Relaxed structures: Pca21 HfO2(100) on Fm-3m Rb2SnCl6(100)

2 cells of HfO2(100) on 1 of Rb2SnCl6(100), with [01-1] along [011]; the film is strained by −0.1% and −0.5% in the plane and +0.4% along its normal. The learned potential PET-MAD placed the film on the substrate, for up to three pairs of terminations. DFT then relaxed up to 6 Å on each side of the interface, with the rest of the substrate held and the rest of the film rigid, and the same atoms of each slab alone.

The interface (24 Cl, 28 Hf, 56 O, 8 Rb and 4 Sn atoms), relaxed in r2SCAN+rVV10:
120
Lattice="7.087 0 0 0 7.087 0 0 0 53.76" pbc="T T F"
Cl 3.537 3.537 7.099
Rb 3.535 0.002 7.515
Cl 1.82 1.81 9.6
Cl 5.266 1.808 9.593
Sn 3.545 3.539 9.564
Cl 1.823 5.269 9.597
Cl 5.266 5.269 9.589
Cl 3.549 3.543 12.014
Rb 0.003 3.543 12.085
Rb 3.546 7.085 12.158
Cl 7.085 7.086 12.182
Sn 0 0 14.628
Cl 1.728 1.728 14.628
Cl 5.359 1.728 14.628
Cl 1.728 5.359 14.628
Cl 5.359 5.359 14.628
Cl 0 0 17.071
Rb 3.543 0 17.134
Rb 0 3.543 17.134
Cl 3.543 3.543 17.196
Cl 1.816 1.816 19.639
Cl 5.271 1.816 19.639
Sn 3.543 3.543 19.639
Cl 1.816 5.271 19.639
Cl 5.271 5.271 19.639
Rb 0.001 3.53 22.125
Cl 3.537 3.543 22.087
Cl 0.015 7.06 22.193
Rb 3.538 7.075 22.182
Cl 5.348 1.687 24.629
Cl 5.359 5.355 24.649
Sn 7.074 7.069 24.631
Cl 1.704 1.696 24.67
Cl 1.709 5.374 24.716
Rb 7.052 3.475 26.76
Cl 6.976 0.018 27.232
O 5.028 2.424 28.757
O 1.788 5.132 28.758
O 1.417 1.86 28.93
O 4.827 5.848 28.852
Hf 5.118 0.614 29.64
Hf 1.536 6.96 29.583
Hf 4.928 4.155 29.797
Hf 1.538 3.524 29.933
O 3.24 0.532 30.43
O 6.77 4.065 30.482
O 6.897 0.083 30.644
O 3.339 3.634 30.947
O 1.629 5.534 31.323
O 5.177 1.809 31.371
O 4.929 5.577 31.592
O 1.387 2.258 31.702
Hf 6.882 5.371 32.226
Hf 3.351 1.788 32.265
Hf 6.779 1.74 32.61
Hf 3.217 5.233 32.608
O 2.746 0.11 33.164
O 6.285 3.671 33.16
O 3.166 3.381 33.622
O 6.707 6.948 33.555
O 4.945 1.637 33.909
O 1.391 5.172 33.889
O 0.909 1.893 34.367
O 4.453 5.436 34.367
Hf 5.02 3.468 34.898
Hf 1.476 7.011 34.898
Hf 5.145 0.047 35.24
Hf 1.602 3.591 35.24
O 3.168 0.614 35.773
O 6.711 4.158 35.773
O 6.994 0.118 36.292
O 3.45 3.662 36.292
O 5.222 1.891 36.469
O 1.679 5.435 36.469
O 1.396 2.386 36.988
O 4.94 5.929 36.988
Hf 3.374 1.819 37.521
Hf 6.918 5.362 37.521
Hf 6.793 1.697 37.864
Hf 3.249 5.24 37.864
O 2.682 0.121 38.395
O 6.226 3.665 38.395
O 3.172 3.385 38.915
O 6.715 6.929 38.915
O 4.943 1.614 39.092
O 1.4 5.157 39.092
O 0.909 1.893 39.612
O 4.453 5.436 39.612
Hf 5.02 3.468 40.144
Hf 1.476 7.011 40.144
Hf 5.145 0.047 40.485
Hf 1.602 3.591 40.485
O 3.168 0.614 41.019
O 6.711 4.158 41.019
O 6.983 0.122 41.489
O 3.439 3.666 41.489
O 5.208 1.883 41.805
O 1.665 5.426 41.805
O 1.413 2.338 42.217
O 4.956 5.882 42.217
Hf 3.342 1.823 42.798
Hf 6.886 5.367 42.798
Hf 6.812 1.715 43.118
Hf 3.268 5.259 43.118
O 2.85 0.111 43.726
O 6.394 3.654 43.726
O 3.242 3.439 44.056
O 6.786 6.983 44.056
O 5.032 1.677 44.595
O 1.488 5.221 44.595
O 1.136 1.85 44.843
O 4.68 5.394 44.843
Hf 5.014 3.538 45.534
Hf 1.47 7.081 45.534
Hf 5.113 0.009 45.719
Hf 1.569 3.553 45.719
O 3.237 0.112 46.474
O 6.78 3.656 46.474
O 3.318 3.492 46.653
O 6.861 7.036 46.653

The strained slab of Pca21 HfO2(100) alone (28 Hf and 56 O atoms), relaxed in r2SCAN+rVV10:
84
Lattice="7.087 0 0 0 7.087 0 0 0 32" pbc="T T F"
O 5.009 2.414 7.067
O 1.72 5.195 7.067
O 5.023 5.944 7.103
O 1.251 1.71 7.213
Hf 5.123 0.664 7.996
Hf 4.947 4.193 8.018
Hf 1.527 6.934 8.012
Hf 1.477 3.464 8.117
O 3.255 0.52 8.754
O 6.763 4.055 8.767
O 6.871 0.108 9.078
O 3.296 3.635 9.112
O 5.155 1.874 9.698
O 1.607 5.514 9.65
O 4.912 5.53 9.859
O 1.371 2.268 9.952
Hf 6.861 5.35 10.539
Hf 3.324 1.817 10.553
Hf 6.775 1.712 10.902
Hf 3.209 5.238 10.892
O 2.74 0.118 11.444
O 6.293 3.655 11.467
O 3.163 3.394 11.894
O 6.694 6.932 11.873
O 4.937 1.633 12.208
O 1.394 5.173 12.193
O 0.908 1.89 12.66
O 4.451 5.433 12.66
Hf 5.018 3.465 13.191
Hf 1.474 7.008 13.191
Hf 5.144 0.044 13.533
Hf 1.6 3.588 13.533
O 3.166 0.611 14.066
O 6.71 4.155 14.066
O 6.992 0.115 14.586
O 3.448 3.659 14.586
O 5.221 1.888 14.762
O 1.677 5.432 14.762
O 1.394 2.382 15.281
O 4.938 5.926 15.281
Hf 3.373 1.815 15.814
Hf 6.916 5.359 15.814
Hf 6.791 1.694 16.157
Hf 3.248 5.237 16.157
O 2.681 0.118 16.689
O 6.224 3.662 16.689
O 3.17 3.382 17.208
O 6.714 6.926 17.208
O 4.941 1.611 17.385
O 1.398 5.154 17.385
O 0.908 1.89 17.905
O 4.451 5.433 17.905
Hf 5.018 3.465 18.437
Hf 1.474 7.008 18.437
Hf 5.144 0.044 18.778
Hf 1.6 3.588 18.778
O 3.166 0.611 19.312
O 6.71 4.155 19.312
O 6.981 0.119 19.783
O 3.438 3.662 19.783
O 5.207 1.88 20.099
O 1.663 5.423 20.099
O 1.411 2.335 20.51
O 4.955 5.878 20.51
Hf 3.341 1.82 21.091
Hf 6.884 5.364 21.091
Hf 6.81 1.712 21.411
Hf 3.267 5.255 21.411
O 2.848 0.108 22.019
O 6.392 3.651 22.019
O 3.24 3.436 22.349
O 6.784 6.98 22.349
O 5.03 1.674 22.888
O 1.487 5.217 22.888
O 1.135 1.847 23.136
O 4.678 5.391 23.136
Hf 5.012 3.534 23.828
Hf 1.469 7.078 23.828
Hf 5.111 0.006 24.012
Hf 1.567 3.55 24.012
O 3.235 0.109 24.767
O 6.779 3.653 24.767
O 3.316 3.489 24.946
O 6.859 7.033 24.946
